Relaxed structures from a DFT study of Sn at the coincidence interface of Cu(111) with Si-terminated 3C-SiC(111)

They can include metastable forms and reference structures, such as a clean host or a free molecule. Learned potentials proposed many of the starting structures, and made any amorphous part.

A slab (C36Cu91Si36Sn, net moment 2.1 μB), relaxed in r2SCAN with the first 31 atoms held:
164
Lattice="8.8487 2.1895 0 -6.3205 6.5684 0 0 0 35.41" pbc="T T F"
Si -2.102 2.193 14.074
Si 0.854 2.906 14.081
Si 3.801 3.646 14.077
Si -4.214 4.379 14.081
Si -1.255 5.105 14.096
Si 1.691 5.828 14.074
Si -6.311 6.565 14.053
Si -3.354 7.295 14.074
Si -0.404 8.031 14.081
C 4.23 1.941 14.643
C 2.111 4.127 14.643
C 5.064 4.869 14.643
C 1.278 1.195 14.693
C 7.186 2.686 14.693
C -0.829 3.401 14.708
C -2.944 5.589 14.708
C 0.008 6.327 14.708
C 2.941 7.057 14.693
Cu -1.25 2.238 16.516
Cu -0.014 4.308 16.505
Cu -2.566 4.429 16.505
Cu -3.741 6.535 16.516
Cu 1.226 6.544 16.516
Cu -6.311 6.565 16.517
Cu -1.185 6.579 16.505
Cu 1.317 2.078 16.568
Cu 3.895 2.175 16.596
Cu 6.401 2.278 16.568
Cu 2.481 4.3 16.596
Cu 5.029 4.463 16.596
Cu 3.686 6.581 16.568
Sn -0.417 1.717 4.224
Si -0.007 0.061 6.367
Si -2.02 2.19 6.387
Si 0.78 2.882 6.387
Si 3.794 3.673 6.437
Si 1.71 5.831 6.441
Si 4.633 6.555 6.441
Si -1.243 5.056 6.504
Si -3.387 7.288 6.811
Si -0.386 8.03 6.813
C 2.094 4.112 7.039
C 5.094 4.855 7.039
C 2.951 7.083 7.035
C 1.266 1.218 7.142
C 4.221 1.953 7.067
C 7.176 2.68 7.142
C -2.937 5.576 7.08
C 0.014 6.305 7.08
C -0.835 3.406 7.186
Si 1.271 1.211 9.042
Si 7.175 2.672 9.042
Si -0.836 3.408 9.033
Si 2.11 4.131 8.969
Si 5.07 4.865 8.969
Si -2.944 5.579 9.041
Si 0.02 6.311 9.041
Si 2.957 7.058 8.964
Si 4.221 1.953 9.074
C -0.413 1.7 9.644
C 2.532 2.438 9.636
C 5.487 3.171 9.636
C -2.527 3.883 9.642
C 0.439 4.615 9.642
C 3.378 5.351 9.583
C -4.631 6.071 9.63
C -1.674 6.804 9.637
C 1.281 7.534 9.63
Si -0.412 1.699 11.548
Si 3.378 5.35 11.52
Si -4.629 6.072 11.539
Si 1.278 7.534 11.54
Si 2.538 2.435 11.551
Si 5.485 3.167 11.552
Si -2.527 3.89 11.552
Si 0.435 4.618 11.552
Si -1.673 6.807 11.561
C 3.8 3.651 12.146
C -2.092 2.189 12.157
C 0.85 2.91 12.159
C -1.254 5.103 12.17
C 1.695 5.838 12.154
C -6.311 6.564 12.15
C 4.636 6.566 12.157
C -3.365 7.29 12.151
C -0.404 8.028 12.154
Cu -0.009 1.45 18.612
Cu 2.556 1.457 18.619
Cu 5.099 1.454 18.613
Cu -1.279 3.649 18.587
Cu 1.256 3.616 18.612
Cu 3.802 3.644 18.627
Cu 6.319 3.66 18.62
Cu 0.018 5.812 18.586
Cu 2.53 5.816 18.62
Cu -5.043 5.852 18.612
Cu -2.504 5.854 18.586
Cu 5.05 5.864 18.613
Cu 1.287 8.011 18.612
Cu 1.27 0.724 20.68
Cu -2.525 2.917 20.675
Cu -0.004 2.907 20.672
Cu 2.532 2.909 20.686
Cu 5.067 2.908 20.687
Cu 7.591 2.908 20.681
Cu -3.783 5.112 20.673
Cu -1.258 5.101 20.66
Cu 1.268 5.093 20.674
Cu 3.801 5.103 20.688
Cu -2.513 7.291 20.674
Cu 0.017 7.282 20.673
Cu 2.539 7.289 20.681
Cu -1.265 2.177 22.739
Cu 1.262 2.177 22.741
Cu 3.796 2.177 22.74
Cu 6.326 2.173 22.741
Cu -2.525 4.37 22.735
Cu -0.001 4.365 22.735
Cu 2.53 4.367 22.74
Cu 5.061 4.367 22.74
Cu -3.786 6.559 22.739
Cu -1.258 6.555 22.735
Cu 1.269 6.552 22.739
Cu 3.798 6.559 22.741
Cu 2.532 8.744 22.744
Cu -0.002 1.448 24.804
Cu 2.527 1.449 24.803
Cu 5.056 1.447 24.805
Cu -1.266 3.637 24.802
Cu 1.263 3.638 24.803
Cu 3.791 3.637 24.803
Cu 6.319 3.636 24.804
Cu -5.055 5.828 24.805
Cu -2.527 5.828 24.803
Cu 0 5.826 24.804
Cu 2.529 5.827 24.805
Cu 5.056 5.827 24.803
Cu 1.264 8.014 24.806
Cu 1.258 0.713 26.86
Cu -2.532 2.901 26.861
Cu -0.005 2.902 26.86
Cu 2.524 2.901 26.861
Cu 5.051 2.9 26.861
Cu 7.579 2.9 26.861
Cu -3.795 5.091 26.86
Cu -1.268 5.089 26.861
Cu 1.261 5.09 26.862
Cu 3.789 5.09 26.861
Cu -2.533 7.279 26.861
Cu -0.004 7.278 26.862
Cu 2.526 7.28 26.861
Cu -1.268 2.169 28.902
Cu 1.259 2.171 28.902
Cu 3.788 2.169 28.903
Cu 6.315 2.168 28.903
Cu -2.532 4.358 28.903
Cu -0.003 4.359 28.903
Cu 2.525 4.359 28.904
Cu 5.053 4.358 28.904
Cu -3.797 6.549 28.901
Cu -1.268 6.548 28.903
Cu 1.261 6.549 28.903
Cu 3.789 6.548 28.903
Cu 2.523 8.738 28.902

A slab (C36Cu90Si36Sn, net moment 6.5 μB), relaxed in r2SCAN with the first 31 atoms held:
163
Lattice="8.8487 2.1895 0 -6.3205 6.5684 0 0 0 35.41" pbc="T T F"
Si -2.102 2.193 14.074
Si 0.854 2.906 14.081
Si 3.801 3.646 14.077
Si -4.214 4.379 14.081
Si -1.255 5.105 14.096
Si 1.691 5.828 14.074
Si -6.311 6.565 14.053
Si -3.354 7.295 14.074
Si -0.404 8.031 14.081
C 4.23 1.941 14.643
C 2.111 4.127 14.643
C 5.064 4.869 14.643
C 1.278 1.195 14.693
C 7.186 2.686 14.693
C -0.829 3.401 14.708
C -2.944 5.589 14.708
C 0.008 6.327 14.708
C 2.941 7.057 14.693
Cu -1.25 2.238 16.516
Cu -0.014 4.308 16.505
Cu -2.566 4.429 16.505
Cu -3.741 6.535 16.516
Cu 1.226 6.544 16.516
Cu -6.311 6.565 16.517
Cu -1.185 6.579 16.505
Cu 1.317 2.078 16.568
Cu 3.895 2.175 16.596
Cu 6.401 2.278 16.568
Cu 2.481 4.3 16.596
Cu 5.029 4.463 16.596
Cu 3.686 6.581 16.568
Si -2.099 2.188 6.505
Si 0.852 2.918 6.506
Si 3.802 3.646 6.503
Si -4.202 4.375 6.506
Si -1.255 5.106 6.501
Si 1.694 5.833 6.505
Si -6.311 6.565 6.502
Si -3.359 7.295 6.505
Si -0.413 8.023 6.505
C 1.274 1.214 7.109
C 4.224 1.943 7.118
C 7.172 2.673 7.11
C -0.834 3.403 7.114
C 2.116 4.132 7.118
C 5.065 4.863 7.118
C -2.939 5.592 7.114
C 0.009 6.321 7.114
C 2.959 7.051 7.11
Si 1.274 1.214 9.018
Si 4.224 1.943 9.024
Si 7.172 2.673 9.018
Si -0.834 3.403 9.023
Si 2.116 4.132 9.024
Si 5.065 4.863 9.024
Si -2.939 5.593 9.023
Si 0.009 6.321 9.023
Si 2.959 7.051 9.018
C -0.412 1.699 9.637
C 2.537 2.428 9.643
C 5.489 3.16 9.643
C -2.519 3.891 9.647
C 0.429 4.618 9.647
C 3.379 5.351 9.643
C -4.626 6.079 9.636
C -1.674 6.808 9.647
C 1.274 7.539 9.637
Si -0.412 1.701 11.539
Si 2.538 2.428 11.547
Si 5.488 3.161 11.547
Si 3.378 5.349 11.547
Si -4.625 6.078 11.538
Si 1.272 7.538 11.539
Si -2.521 3.892 11.553
Si 0.429 4.616 11.553
Si -1.673 6.808 11.553
C -2.092 2.188 12.164
C 0.85 2.909 12.166
C 3.801 3.646 12.157
C -4.209 4.381 12.166
C -1.255 5.105 12.182
C 1.69 5.839 12.164
C -6.311 6.565 12.155
C -3.363 7.289 12.164
C -0.405 8.026 12.166
Cu -0.009 1.45 18.613
Cu 2.555 1.459 18.621
Cu 5.098 1.455 18.612
Cu -1.279 3.649 18.588
Cu 1.257 3.617 18.612
Cu 3.801 3.644 18.628
Cu 6.317 3.66 18.622
Cu 0.018 5.812 18.586
Cu 2.531 5.816 18.622
Cu -5.043 5.853 18.612
Cu -2.505 5.853 18.587
Cu 5.05 5.862 18.613
Cu 1.286 8.011 18.612
Cu 1.271 0.724 20.679
Cu -2.525 2.917 20.675
Cu -0.002 2.908 20.672
Cu 2.533 2.911 20.688
Cu 5.066 2.907 20.689
Cu 7.59 2.908 20.68
Cu -3.783 5.111 20.673
Cu -1.257 5.101 20.662
Cu 1.268 5.092 20.674
Cu 3.802 5.101 20.689
Cu -2.512 7.291 20.673
Cu 0.015 7.282 20.672
Cu 2.538 7.288 20.679
Cu -1.264 2.176 22.737
Cu 1.265 2.175 22.741
Cu 3.794 2.175 22.745
Cu 6.325 2.174 22.741
Cu -2.525 4.368 22.736
Cu 0 4.363 22.736
Cu 2.53 4.368 22.743
Cu 5.062 4.365 22.743
Cu -3.786 6.556 22.738
Cu -1.258 6.554 22.737
Cu 1.268 6.552 22.738
Cu 3.798 6.556 22.74
Cu 2.532 8.743 22.741
Cu -0.001 1.444 24.802
Cu 2.525 1.442 24.808
Cu 5.058 1.445 24.805
Cu -1.265 3.634 24.804
Cu 1.263 3.634 24.804
Cu 3.792 3.635 24.806
Cu 6.325 3.633 24.81
Cu -5.056 5.825 24.803
Cu -2.527 5.825 24.804
Cu 0.001 5.823 24.805
Cu 2.526 5.83 24.811
Cu 5.056 5.825 24.805
Cu 1.265 8.013 24.804
Cu 1.246 0.705 26.875
Cu -2.533 2.898 26.862
Cu -0.008 2.895 26.859
Cu 2.521 2.894 26.857
Cu 5.058 2.898 26.857
Cu 7.592 2.891 26.876
Cu -3.798 5.095 26.86
Cu -1.268 5.089 26.858
Cu 1.263 5.089 26.861
Cu 3.787 5.095 26.857
Cu -2.534 7.279 26.861
Cu 0.003 7.277 26.86
Cu 2.527 7.295 26.877
Cu -1.29 2.2 28.918
Cu 1.275 2.206 28.915
Cu 3.788 2.172 28.894
Cu 6.272 2.162 28.915
Cu -2.527 4.356 28.897
Cu -0.008 4.362 28.896
Cu 2.528 4.352 28.894
Cu 5.047 4.354 28.896
Cu -3.759 6.547 28.916
Cu -1.273 6.54 28.896
Cu 1.241 6.509 28.916
Cu 3.813 6.511 28.917
Sn 2.521 8.735 29.532

A slab (C36Cu90Si36Sn, net moment 2.9 μB), relaxed in r2SCAN with the first 31 atoms held:
163
Lattice="8.8487 2.1895 0 -6.3205 6.5684 0 0 0 35.41" pbc="T T F"
Si -2.102 2.193 14.074
Si 0.854 2.906 14.081
Si 3.801 3.646 14.077
Si -4.214 4.379 14.081
Si -1.255 5.105 14.096
Si 1.691 5.828 14.074
Si -6.311 6.565 14.053
Si -3.354 7.295 14.074
Si -0.404 8.031 14.081
C 4.23 1.941 14.643
C 2.111 4.127 14.643
C 5.064 4.869 14.643
C 1.278 1.195 14.693
C 7.186 2.686 14.693
C -0.829 3.401 14.708
C -2.944 5.589 14.708
C 0.008 6.327 14.708
C 2.941 7.057 14.693
Cu -1.25 2.238 16.516
Cu -0.014 4.308 16.505
Cu -2.566 4.429 16.505
Cu -3.741 6.535 16.516
Cu 1.226 6.544 16.516
Cu -6.311 6.565 16.517
Cu -1.185 6.579 16.505
Cu 1.317 2.078 16.568
Cu 3.895 2.175 16.596
Cu 6.401 2.278 16.568
Cu 2.481 4.3 16.596
Cu 5.029 4.463 16.596
Cu 3.686 6.581 16.568
Sn 7.167 2.674 4.43
Si 5.942 1.49 6.503
Si 8.809 2.2 6.497
Si 0.852 2.918 6.495
Si 3.804 3.645 6.496
Si 6.761 4.329 6.503
Si -4.204 4.376 6.502
Si -1.255 5.105 6.497
Si 1.695 5.833 6.495
Si -3.361 7.295 6.502
C 1.265 1.209 7.09
C 4.231 1.941 7.099
C -0.839 3.396 7.093
C 2.117 4.131 7.109
C 5.073 4.859 7.099
C -2.94 5.592 7.108
C 0.009 6.33 7.093
C 2.954 7.06 7.09
C 7.171 2.673 7.257
Si 1.27 1.213 9.008
Si 4.226 1.943 9.016
Si -0.835 3.4 9.012
Si 2.116 4.132 9.016
Si 5.067 4.861 9.016
Si -2.939 5.593 9.018
Si 0.01 6.324 9.012
Si 2.956 7.053 9.008
Si 7.171 2.673 9.094
C 2.537 2.426 9.632
C -2.519 3.89 9.641
C 0.428 4.618 9.635
C 3.38 5.351 9.632
C -4.627 6.079 9.631
C -1.674 6.808 9.641
C -0.405 1.707 9.655
C 5.478 3.163 9.662
C 1.276 7.528 9.655
Si -0.407 1.705 11.548
Si 2.538 2.427 11.541
Si -2.52 3.891 11.549
Si 0.429 4.616 11.546
Si 3.378 5.349 11.541
Si -4.626 6.078 11.534
Si -1.673 6.809 11.549
Si 1.274 7.531 11.548
Si 5.481 3.163 11.557
C -2.092 2.189 12.166
C 0.853 2.912 12.169
C 3.797 3.647 12.16
C -4.209 4.381 12.164
C -1.255 5.105 12.179
C 1.691 5.835 12.166
C -6.311 6.565 12.157
C -3.363 7.289 12.161
C -0.406 8.026 12.169
Cu -0.008 1.45 18.612
Cu 2.554 1.458 18.621
Cu 5.098 1.453 18.613
Cu -1.278 3.648 18.587
Cu 1.256 3.617 18.612
Cu 3.801 3.644 18.629
Cu 6.319 3.658 18.622
Cu 0.019 5.812 18.586
Cu 2.531 5.816 18.621
Cu -5.043 5.852 18.612
Cu -2.505 5.853 18.586
Cu 5.051 5.862 18.614
Cu 1.287 8.01 18.613
Cu 1.268 0.723 20.681
Cu -2.525 2.914 20.675
Cu -0.004 2.906 20.671
Cu 2.531 2.908 20.687
Cu 5.067 2.906 20.689
Cu 7.591 2.905 20.682
Cu -3.783 5.111 20.672
Cu -1.258 5.1 20.659
Cu 1.269 5.093 20.674
Cu 3.801 5.102 20.689
Cu -2.515 7.29 20.674
Cu 0.016 7.28 20.671
Cu 2.54 7.288 20.681
Cu -1.263 2.174 22.738
Cu 1.26 2.176 22.742
Cu 3.794 2.175 22.741
Cu 6.328 2.17 22.742
Cu -2.524 4.367 22.733
Cu 0.001 4.366 22.731
Cu 2.53 4.368 22.741
Cu 5.062 4.365 22.741
Cu -3.79 6.558 22.739
Cu -1.259 6.554 22.732
Cu 1.27 6.554 22.738
Cu 3.799 6.56 22.742
Cu 2.532 8.744 22.752
Cu -0.002 1.442 24.814
Cu 2.52 1.443 24.801
Cu 5.054 1.442 24.802
Cu -1.263 3.633 24.795
Cu 1.262 3.637 24.801
Cu 3.792 3.634 24.801
Cu 6.326 3.628 24.802
Cu -5.057 5.826 24.815
Cu -2.53 5.823 24.796
Cu 0 5.826 24.798
Cu 2.53 5.832 24.804
Cu 5.059 5.823 24.801
Cu 1.267 8.013 24.816
Cu -2.531 2.893 26.847
Cu -1.267 5.086 26.846
Cu 1.264 5.089 26.848
Cu -2.536 7.277 26.846
Cu 1.239 0.698 26.895
Cu -0.003 2.891 26.858
Cu 2.526 2.894 26.851
Cu 5.055 2.901 26.852
Cu 7.599 2.885 26.896
Cu -3.802 5.09 26.858
Cu 3.786 5.088 26.852
Cu 0.002 7.28 26.86
Cu 2.527 7.3 26.897
Cu -1.279 2.189 28.869
Cu 1.271 2.19 28.871
Cu 3.78 2.167 28.899
Cu 6.292 2.165 28.872
Cu 5.058 4.348 28.9
Cu -2.534 4.362 28.898
Cu -0.006 4.352 28.898
Cu 2.529 4.364 28.9
Cu -3.772 6.544 28.868
Cu -1.261 6.545 28.898
Cu 1.247 6.525 28.87
Cu 3.803 6.524 28.872

A slab (C36Cu91Si36Sn, net moment 6.4 μB), relaxed in r2SCAN with the first 31 atoms held:
164
Lattice="8.8487 2.1895 0 -6.3205 6.5684 0 0 0 35.41" pbc="T T F"
Si -2.102 2.193 14.074
Si 0.854 2.906 14.081
Si 3.801 3.646 14.077
Si -4.214 4.379 14.081
Si -1.255 5.105 14.096
Si 1.691 5.828 14.074
Si -6.311 6.565 14.053
Si -3.354 7.295 14.074
Si -0.404 8.031 14.081
C 4.23 1.941 14.643
C 2.111 4.127 14.643
C 5.064 4.869 14.643
C 1.278 1.195 14.693
C 7.186 2.686 14.693
C -0.829 3.401 14.708
C -2.944 5.589 14.708
C 0.008 6.327 14.708
C 2.941 7.057 14.693
Cu -1.25 2.238 16.516
Cu -0.014 4.308 16.505
Cu -2.566 4.429 16.505
Cu -3.741 6.535 16.516
Cu 1.226 6.544 16.516
Cu -6.311 6.565 16.517
Cu -1.185 6.579 16.505
Cu 1.317 2.078 16.568
Cu 3.895 2.175 16.596
Cu 6.401 2.278 16.568
Cu 2.481 4.3 16.596
Cu 5.029 4.463 16.596
Cu 3.686 6.581 16.568
Sn 2.117 4.13 4.443
Si -2.098 2.186 6.498
Si 0.88 2.944 6.503
Si 3.763 3.657 6.507
Si -4.204 4.375 6.491
Si -1.254 5.105 6.489
Si 1.704 5.796 6.503
Si -6.313 6.565 6.496
Si -3.361 7.295 6.49
Si -0.412 8.025 6.498
C 1.273 1.22 7.093
C 4.22 1.949 7.099
C 7.172 2.672 7.107
C -0.827 3.402 7.098
C 5.06 4.859 7.099
C -2.94 5.592 7.105
C 0.015 6.318 7.098
C 2.955 7.046 7.093
C 2.115 4.132 7.245
Si 1.274 1.215 9.009
Si 4.222 1.944 9.016
Si 7.172 2.673 9.015
Si -0.833 3.403 9.014
Si 5.063 4.862 9.016
Si -2.939 5.592 9.013
Si 0.011 6.319 9.014
Si 2.958 7.049 9.009
Si 2.115 4.132 9.092
C -0.412 1.7 9.632
C 5.488 3.16 9.637
C -2.519 3.89 9.636
C -4.627 6.079 9.627
C -1.674 6.808 9.636
C 1.274 7.538 9.632
C 2.539 2.418 9.658
C 0.42 4.62 9.662
C 3.386 5.357 9.658
Si -0.412 1.701 11.535
Si 5.487 3.161 11.544
Si -2.521 3.891 11.547
Si -4.625 6.078 11.533
Si -1.673 6.809 11.547
Si 1.272 7.538 11.535
Si 2.54 2.422 11.555
Si 0.423 4.618 11.561
Si 3.382 5.353 11.555
C -2.092 2.188 12.161
C 0.849 2.909 12.168
C 3.802 3.646 12.158
C -4.206 4.384 12.168
C -1.259 5.107 12.183
C 1.69 5.84 12.165
C -6.311 6.565 12.152
C -3.362 7.285 12.165
C -0.406 8.026 12.164
Cu -0.008 1.45 18.612
Cu 2.555 1.457 18.62
Cu 5.098 1.454 18.613
Cu -1.278 3.648 18.587
Cu 1.256 3.617 18.613
Cu 3.802 3.644 18.628
Cu 6.32 3.659 18.621
Cu 0.018 5.812 18.586
Cu 2.531 5.816 18.62
Cu -5.043 5.852 18.612
Cu -2.505 5.853 18.586
Cu 5.051 5.863 18.613
Cu 1.288 8.011 18.612
Cu 1.27 0.724 20.68
Cu -2.525 2.917 20.675
Cu -0.004 2.907 20.672
Cu 2.532 2.909 20.686
Cu 5.068 2.908 20.688
Cu 7.591 2.907 20.68
Cu -3.783 5.111 20.673
Cu -1.257 5.101 20.66
Cu 1.268 5.093 20.674
Cu 3.8 5.103 20.688
Cu -2.513 7.291 20.674
Cu 0.017 7.282 20.672
Cu 2.539 7.289 20.68
Cu -1.264 2.176 22.738
Cu 1.263 2.176 22.741
Cu 3.796 2.176 22.739
Cu 6.327 2.173 22.74
Cu -2.525 4.369 22.735
Cu -0.001 4.364 22.735
Cu 2.53 4.366 22.739
Cu 5.061 4.367 22.739
Cu -3.786 6.558 22.738
Cu -1.258 6.554 22.735
Cu 1.269 6.552 22.739
Cu 3.798 6.558 22.74
Cu 2.532 8.744 22.744
Cu -0.002 1.448 24.804
Cu 2.527 1.448 24.803
Cu 5.056 1.447 24.804
Cu -1.266 3.637 24.802
Cu 1.263 3.637 24.803
Cu 3.792 3.637 24.803
Cu 6.319 3.635 24.803
Cu -5.055 5.827 24.804
Cu -2.527 5.827 24.803
Cu 0 5.825 24.804
Cu 2.529 5.826 24.804
Cu 5.056 5.826 24.803
Cu 1.264 8.013 24.806
Cu 1.259 0.712 26.859
Cu -2.532 2.9 26.86
Cu -0.005 2.901 26.86
Cu 2.524 2.9 26.86
Cu 5.052 2.9 26.861
Cu 7.579 2.899 26.86
Cu -3.795 5.09 26.86
Cu -1.268 5.089 26.86
Cu 1.261 5.089 26.861
Cu 3.789 5.089 26.861
Cu -2.532 7.278 26.86
Cu -0.004 7.277 26.861
Cu 2.526 7.279 26.861
Cu -1.268 2.168 28.901
Cu 1.259 2.17 28.901
Cu 3.788 2.168 28.903
Cu 6.315 2.167 28.903
Cu -2.532 4.358 28.902
Cu -0.003 4.359 28.903
Cu 2.525 4.358 28.903
Cu 5.053 4.357 28.903
Cu -3.797 6.548 28.901
Cu -1.268 6.547 28.903
Cu 1.261 6.548 28.903
Cu 3.789 6.547 28.902
Cu 2.523 8.737 28.901
